Relaxed point defects in La2ScZr4S10 (C2/m)

Each is one defect in a periodic cell, named by the atoms that it adds and removes. Nearby atoms may have rearranged, and its site needn't be the most stable one. Unless it was free, the lattice is the bulk crystal's, which may come from another functional.

One interstitial He atom (HeLa10S50Sc5Zr20, net moment 0.7 μB), relaxed in r2SCAN with the lattice free:
86
Lattice="0.4995 0 -15.5778 5.8092 9.2829 15.4126 5.8092 -9.2829 15.4126" pbc="T T T"
S 2.229 -1.862 -8.801
S 2.229 1.84 -8.802
Zr 2.87 -1.875 -6.265
Zr 2.87 1.851 -6.265
S 1.301 -0.012 -5.549
S 3.882 -1.883 -3.936
S 3.882 1.86 -3.936
S 1.204 -0.011 -2.246
Zr 2.891 -1.87 -1.399
Zr 2.891 1.847 -1.399
S 4.727 -3.726 -1.05
S 4.724 -0.011 -1.045
S 4.727 3.703 -1.05
S 1.581 -1.868 0.9
S 1.581 1.845 0.9
Zr 3.418 -3.727 1.245
Zr 3.417 3.705 1.245
Zr 3.417 -0.012 1.252
S 5.106 -5.584 2.104
S 5.107 -1.87 2.107
S 5.107 1.848 2.106
S 5.106 5.561 2.104
S 2.475 -3.733 3.795
S 2.479 -0.011 3.801
S 2.475 3.71 3.795
La 6.588 -7.433 3.883
La 6.556 -3.73 3.913
La 6.555 -0.011 3.908
La 6.556 3.707 3.913
La 6.588 7.41 3.883
S 5.138 -5.592 5.616
S 5.139 -1.871 5.622
S 5.139 1.848 5.622
S 5.138 5.569 5.616
Zr 3.461 -3.724 6.135
Zr 3.461 -0.011 6.148
Zr 3.461 3.701 6.135
S 8.031 -3.731 6.587
S 8.026 -0.011 6.584
S 8.031 3.708 6.586
He 6.059 9.277 7.624
S 4.087 -3.731 8.661
S 4.092 -0.011 8.663
S 4.087 3.708 8.661
Zr 8.657 -3.724 9.113
Zr 8.657 -0.011 9.099
Zr 8.657 3.701 9.113
S 6.98 -5.592 9.631
S 6.979 -1.871 9.626
S 6.979 1.848 9.626
S 6.98 5.569 9.631
La 5.562 -3.73 11.335
La 5.563 -0.011 11.339
La 5.562 3.707 11.334
La 5.53 -7.433 11.365
S 9.639 -0.011 11.446
La 5.53 7.41 11.364
S 9.643 -3.733 11.452
S 9.643 3.71 11.452
S 7.012 -5.584 13.143
S 7.011 -1.87 13.141
S 7.011 1.848 13.141
S 7.012 5.561 13.143
Zr 8.7 -3.727 14.002
Zr 8.701 -0.012 13.996
Zr 8.7 3.705 14.002
S 10.537 -1.868 14.347
S 10.537 1.845 14.347
Sc 5.809 -5.583 15.413
Sc 5.809 -1.869 15.413
Sc 5.809 1.847 15.413
Sc 5.809 5.561 15.413
Sc 5.809 9.271 15.413
S 7.391 -3.726 16.297
S 7.394 -0.011 16.292
S 7.391 3.703 16.297
Zr 9.227 -1.87 16.646
Zr 9.227 1.847 16.646
S 10.913 -0.011 17.493
S 8.236 -1.883 19.183
S 8.236 1.86 19.183
S 10.817 -0.012 20.796
Zr 9.248 -1.875 21.513
Zr 9.248 1.851 21.513
S 9.889 -1.862 24.049
S 9.889 1.84 24.049
